BaCuGaH6 (F-43m)

This crystal was built from BaCuAlH6 (F-43m; itself a randomly generated crystal) by replacing Al by Ga.

Quantum ESPRESSO relaxed the cell in PBEsol, with GBRV 1.5 ultrasoft PBEsol pseudopotentials, cutoffs of 50 Ry for the orbitals and 400 Ry for the density, and Gaussian smearing of 0.1 eV. A copy was also relaxed with the machine-learned potential PET-OMat-S and PBE (VASP).

Computing times, on virtual CPUs of a shared server
Method | k-points | One run
PBEsol (Quantum ESPRESSO) | 7×7×7 | 2.6 min on 1 CPU
PBE (VASP) | 7×7×7 | not given
revTPSS (VASP) | 7×7×7 | not given
PET-OMat-S | n/a | under 1 s on 1 CPU
One run is the wall time to compute the 9-atom cell from scratch, at fixed geometry with those k-points, plus any analysis of its bands, orbitals and charges, which differs between methods.

A machine-learned potential finds that this structure, once disturbed, distorts and gains at least 62 meV per atom. The density of states is a broadened average over interpolated bands, and can be 20% or more from the value at the Fermi level itself.

data_BaCuGaH6
_symmetry_space_group_name_H-M 'F-43m'
_symmetry_Int_Tables_number 216
_cell_length_a 7.419
_cell_length_b 7.419
_cell_length_c 7.419
_cell_angle_alpha 90
_cell_angle_beta 90
_cell_angle_gamma 90
loop_
_atom_site_label
_atom_site_fract_x
_atom_site_fract_y
_atom_site_fract_z
H1 0.0058 0.25 0.25
Ga1 0.25 0.25 0.75
Cu1 0.25 0.25 0.25
Ba1 0 0 0.5

Property | Method and value
Formation energy (eV/atom) | PBEsol gives −0.123, PET-OMat-S gives −0.075, PBE gives −0.040
Volume per atom (Å³) | PBEsol gives 11.34, PET-OMat-S gives 11.90, PBE gives 11.95
Bulk modulus (GPa) | PET-OMat-S gives 54
Density of states at E_F (states/eV per atom) | PBEsol gives 0.13, PBE gives 0.12

It has no band gap in PBEsol, and the states at the Fermi level are mainly H s and Cu d.

At 0 K, PET-OMat-S finds it unstable, with imaginary vibration in a supercell of 72 atoms (down to 91i cm⁻¹).